Relaxed crystal structures

Li2VF5 (C2/c), relaxed in r2SCAN+U:
{"group": "C2/c", "cell": {"a": 9.97, "b": 5.022, "c": 7.136, "beta": 111.03}, "sites": [["Li", "8f", 0.1367, 0.4896, 0.2324], ["V", "4a", 0, 0, 0], ["F", "4e", 0, 0.8113, 0.25], ["F", "8f", 0.0842, 0.3233, 0.4521], ["F", "8f", 0.1834, 0.1498, 0.1472]]}

NaVF3 (Pnma), relaxed in r2SCAN+U:
{"group": "Pnma", "cell": {"a": 5.695, "b": 7.841, "c": 5.448}, "sites": [["Na", "4c", 0.0616, 0.25, 0.9819], ["V", "4b", 0, 0, 0.5], ["F", "4c", 0.4481, 0.25, 0.1195], ["F", "8d", 0.3038, 0.0626, 0.6913]]}

FeVF6 (P21/c), relaxed in r2SCAN+U:
{"group": "P2_1/c", "cell": {"a": 7.387, "b": 5.098, "c": 5.367, "beta": 94.08}, "sites": [["Fe", "2a", 0, 0, 0], ["V", "2b", 0.5, 0, 0], ["F", "4e", 0.056, 0.1967, 0.3036], ["F", "4e", 0.2507, 0.8855, 0.0023], ["F", "4e", 0.4423, 0.3084, 0.1925]]}

KVF3 (C2221), relaxed in r2SCAN+U:
{"group": "C222_1", "cell": {"a": 5.849, "b": 10.114, "c": 9.923}, "sites": [["K", "4a", 0.0332, 0, 0], ["K", "4b", 0, 0.3412, 0.25], ["V", "8c", 0.9674, 0.3321, 0.6161], ["F", "4a", 0.5592, 0, 0], ["F", "8c", 0.1876, 0.2499, 0.478], ["F", "4b", 0, 0.8258, 0.25], ["F", "8c", 0.2333, 0.4106, 0.729]]}

CsVF3 (R-3m), relaxed in r2SCAN+U:
{"group": "R-3m", "cell": {"a": 6.192, "c": 30.235}, "sites": [["Cs", "6c", 0, 0, 0.128], ["Cs", "6c", 0, 0, 0.2871], ["V", "3a", 0, 0, 0], ["V", "3b", 0, 0, 0.5], ["V", "6c", 0, 0, 0.408], ["F", "18h", 0.1456, 0.8544, 0.4548], ["F", "18h", 0.1682, 0.8318, 0.6278]]}

AgVF7 (P21/m), relaxed in r2SCAN+U:
{"group": "P2_1/m", "cell": {"a": 5.691, "b": 7.715, "c": 6.311, "beta": 98.44}, "sites": [["Ag", "2a", 0, 0, 0], ["V", "2e", 0.491, 0.25, 0.2744], ["F", "2e", 0.9162, 0.25, 0.9196], ["F", "2e", 0.4157, 0.25, -0.0068], ["F", "2e", 0.5, 0.25, 0.5489], ["F", "4f", 0.2492, 0.0828, 0.2678], ["F", "4f", 0.7003, 0.0854, 0.2705]]}

CuVF7 (P21/m), relaxed in r2SCAN+U:
{"group": "P2_1/m", "cell": {"a": 5.575, "b": 7.074, "c": 6.362, "beta": 98.63}, "sites": [["Cu", "2a", 0, 0, 0], ["V", "2e", 0.5147, 0.25, 0.2434], ["F", "2e", 0.9626, 0.25, 0.9117], ["F", "2e", 0.4704, 0.25, 0.9657], ["F", "2e", 0.4997, 0.25, 0.5126], ["F", "4f", 0.2649, 0.0677, 0.2178], ["F", "4f", 0.7335, 0.0712, 0.257]]}

FeVF8 (C2/m), relaxed in r2SCAN+U:
{"group": "C2/m", "cell": {"a": 7.566, "b": 7.325, "c": 11.197, "beta": 102.91}, "sites": [["Fe", "4e", 0.25, 0.25, 0], ["V", "4i", 0.3243, 0, 0.3013], ["F", "4g", 0, 0.2032, 0], ["F", "4i", 0.2789, 0, 0.9538], ["F", "8j", 0.3192, 0.1787, 0.1711], ["F", "8j", 0.3287, 0.1746, 0.4025], ["F", "4i", 0.5558, 0, 0.3092], ["F", "4i", 0.0904, 0, 0.2474]]}

CoVF8 (C2/c), relaxed in r2SCAN+U:
{"group": "C2/c", "cell": {"a": 7.419, "b": 7.197, "c": 22.343, "beta": 98.56}, "sites": [["Co", "4a", 0, 0, 0], ["Co", "4b", 0, 0.5, 0], ["V", "8f", 0.0764, 0.2469, 0.1487], ["F", "8f", 0.0005, 0.0708, 0.0833], ["F", "8f", 0.0457, 0.4316, 0.0843], ["F", "8f", 0.0573, 0.2422, 0.5229], ["F", "8f", 0.0956, 0.0653, 0.1981], ["F", "8f", 0.1383, 0.4184, 0.2004], ["F", "8f", 0.1564, 0.2772, 0.3532], ["F", "8f", 0.2085, 0.2791, 0.8722], ["F", "8f", 0.2398, 0.4507, 0.9934]]}

FeVF8 (P21), relaxed in r2SCAN+U:
{"group": "P2_1", "cell": {"a": 5.272, "b": 5.148, "c": 10.697, "beta": 105.14}, "sites": [["Fe", "2a", 0.7537, 0, 0.0007], ["V", "2a", 0.1429, 0.7323, 0.317], ["F", "2a", 0.0739, 0.1968, 0.0428], ["F", "2a", 0.4349, 0.7992, 0.9629], ["F", "2a", 0.856, 0.8798, 0.1794], ["F", "2a", 0.2946, 0.6202, 0.1767], ["F", "2a", 0.9886, 0.8476, 0.4275], ["F", "2a", 0.4013, 0.5891, 0.4247], ["F", "2a", 0.3049, 0.0187, 0.3025], ["F", "2a", 0.9566, 0.4517, 0.2801]]}

CoVF8 (P21), relaxed in r2SCAN+U:
{"group": "P2_1", "cell": {"a": 5.189, "b": 5.08, "c": 10.69, "beta": 104.91}, "sites": [["Co", "2a", 0.7551, 0, 0.0013], ["V", "2a", 0.1467, 0.7306, 0.3156], ["F", "2a", 0.0807, 0.2032, 0.0424], ["F", "2a", 0.4269, 0.7883, 0.9619], ["F", "2a", 0.8529, 0.8743, 0.1777], ["F", "2a", 0.3029, 0.6149, 0.1765], ["F", "2a", 0.988, 0.851, 0.4249], ["F", "2a", 0.4085, 0.589, 0.4247], ["F", "2a", 0.3107, 0.0204, 0.2992], ["F", "2a", 0.9597, 0.4444, 0.2808]]}
